Relaxed point defects in Mn2Al5 (P63/mmc)

Each is one defect in a periodic cell, named by the atoms that it adds and removes. Nearby atoms may have rearranged, and its site needn't be the most stable one. Unless it was free, the lattice is the bulk crystal's, which may come from another functional.

One Mn vacancy (Al60Mn23, net moment 2.8 μB), relaxed in r2SCAN:
83
Lattice="7.6275 0 -8.1364 -3.8138 6.6056 -8.1364 3.8138 6.6056 8.1364" pbc="T T T"
Al 3.814 6.628 -12.211
Mn 2.473 5.832 -10.17
Mn 5.161 5.836 -10.166
Al 0 6.153 -10.17
Mn 3.821 8.157 -10.175
Al 5.305 10.151 -10.211
Al 6.137 3.545 -10.13
Al 3.842 3.988 -8.52
Al 1.553 7.916 -8.527
Al 6.093 7.893 -8.515
Al 7.627 0.022 -8.13
Al 3.833 6.595 -8.13
Al 3.821 9.221 -7.751
Al 5.359 11.909 -7.751
Al -1.547 5.303 -7.748
Al 1.552 5.294 -7.748
Al 7.627 2.708 -7.612
Al 6.159 5.252 -7.612
Mn 6.285 0.796 -6.104
Al 5.238 3.024 -6.102
Al 2.295 3.073 -6.103
Mn 0 4.404 -6.099
Mn 3.832 5.045 -6.101
Al 0.004 7.057 -6.103
Al 7.628 7.163 -6.102
Mn -2.471 7.401 -6.101
Mn 2.475 7.379 -6.102
Mn 5.174 7.37 -6.104
Al 1.518 9.679 -6.101
Al 6.114 9.687 -6.101
Mn 3.814 11.009 -6.105
Mn 7.628 11.665 -6.102
Al 7.628 2.708 -4.592
Al 6.158 5.252 -4.592
Al 9.096 5.252 -4.592
Al -0.007 2.616 -4.454
Al -1.545 5.304 -4.454
Al 1.552 5.292 -4.454
Al 3.818 9.22 -4.456
Al 2.262 11.9 -4.456
Al 5.361 11.908 -4.456
Al 3.833 6.594 -4.074
Al 2.261 1.311 -3.677
Al 5.374 1.333 -3.685
Al 3.839 3.988 -3.689
Al -1.56 7.936 -3.689
Al 1.548 7.908 -3.677
Al 6.095 7.89 -3.685
Al 9.162 7.893 -3.689
Al -0.028 10.593 -3.685
Al 7.632 10.598 -3.677
Al 6.139 3.542 -2.074
Al 7.625 6.124 -2.074
Mn -0.008 1.552 -2.03
Mn 3.814 2.217 -2.034
Al 1.489 3.542 -1.994
Mn 2.474 5.823 -2.03
Mn 5.154 5.823 -2.039
Mn 10.094 5.836 -2.039
Al 0.002 6.124 -1.994
Mn 3.814 8.154 -2.034
Mn -0.013 8.8 -2.034
Mn 7.64 8.8 -2.034
Al 2.299 10.135 -2.034
Al 5.329 10.135 -2.034
Mn 1.341 12.437 -2.034
Al 2.253 1.333 -0.384
Al 3.789 3.988 -0.379
Al 1.533 7.89 -0.384
Al 6.08 7.908 -0.391
Al 9.187 7.936 -0.379
Al -0.005 10.598 -0.391
Al 3.795 6.594 0.006
Al 6.076 5.292 0.386
Al 3.809 9.22 0.388
Al 1.469 5.252 0.524
Al 2.39 3.024 2.034
Mn 3.796 5.045 2.033
Al 7.623 7.057 2.035
Mn 2.453 7.37 2.035
Mn 5.153 7.379 2.034
Al 1.514 9.687 2.033
Al 3.795 6.595 4.062

One Al vacancy (Al59Mn24, net moment 1.1 μB), relaxed in r2SCAN:
83
Lattice="7.6275 0 -8.1364 -3.8138 6.6056 -8.1364 3.8138 6.6056 8.1364" pbc="T T T"
Al 3.81 6.627 -12.205
Mn 2.466 5.844 -10.165
Mn 5.153 5.852 -10.169
Al -0.01 6.171 -10.158
Mn 3.819 8.165 -10.174
Al 5.298 10.165 -10.21
Al 6.156 3.559 -10.067
Al 3.838 3.995 -8.52
Al 1.552 7.925 -8.524
Al 6.1 7.89 -8.515
Al 7.625 0.074 -8.112
Al 3.84 6.596 -8.128
Al 3.824 9.227 -7.753
Al -1.551 5.326 -7.74
Al 1.548 5.303 -7.748
Al 5.355 11.934 -7.746
Mn 7.624 2.753 -7.578
Al 6.183 5.229 -7.619
Mn 6.264 0.769 -6.09
Al 5.257 3.028 -6.115
Al 2.3 3.071 -6.098
Mn 0.004 4.404 -6.097
Mn 3.822 5.053 -6.094
Al 0.013 7.069 -6.106
Al 7.625 7.166 -6.097
Mn -2.456 7.377 -6.089
Mn 2.481 7.383 -6.103
Mn 5.174 7.374 -6.103
Al 1.51 9.682 -6.098
Al 6.115 9.692 -6.106
Mn 3.806 11.012 -6.104
Mn 7.628 11.659 -6.097
Al 7.625 2.704 -4.659
Al 6.159 5.259 -4.589
Al 9.087 5.265 -4.59
Al 3.818 9.229 -4.453
Al 2.257 11.908 -4.454
Al 5.357 11.914 -4.454
Al -0.011 2.627 -4.443
Al -1.541 5.311 -4.449
Al 1.55 5.295 -4.448
Al 3.835 6.602 -4.073
Al 2.251 1.324 -3.668
Al 5.367 1.347 -3.69
Al 3.841 3.986 -3.691
Al 1.546 7.92 -3.677
Al 6.095 7.899 -3.685
Al 9.165 7.907 -3.679
Al -1.56 7.955 -3.691
Al -0.044 10.593 -3.697
Al 7.638 10.6 -3.672
Mn -0.008 1.539 -2.053
Al 6.142 3.554 -2.085
Al 7.629 6.139 -2.059
Mn 3.816 2.222 -2.03
Mn 2.479 5.839 -2.038
Mn 5.154 5.837 -2.035
Mn 10.098 5.849 -2.033
Al 0 6.137 -2.015
Mn 3.807 8.163 -2.032
Mn -0.013 8.82 -2.032
Mn 7.631 8.806 -2.031
Al 2.295 10.148 -2.025
Al 5.323 10.145 -2.035
Mn 1.331 12.45 -2.032
Al 1.466 3.556 -1.93
Al 2.225 1.388 -0.36
Al 3.788 3.995 -0.38
Al 1.521 7.889 -0.381
Al 6.075 7.915 -0.388
Al 9.212 7.99 -0.358
Al -0.01 10.625 -0.388
Al 3.783 6.594 0.007
Al 6.077 5.301 0.384
Al 3.801 9.223 0.388
Al 1.441 5.23 0.518
Al 2.364 3.03 2.022
Mn 3.799 5.055 2.039
Al 7.609 7.068 2.035
Mn 2.448 7.372 2.031
Mn 5.142 7.38 2.029
Al 1.51 9.69 2.032
Al 3.789 6.603 4.061
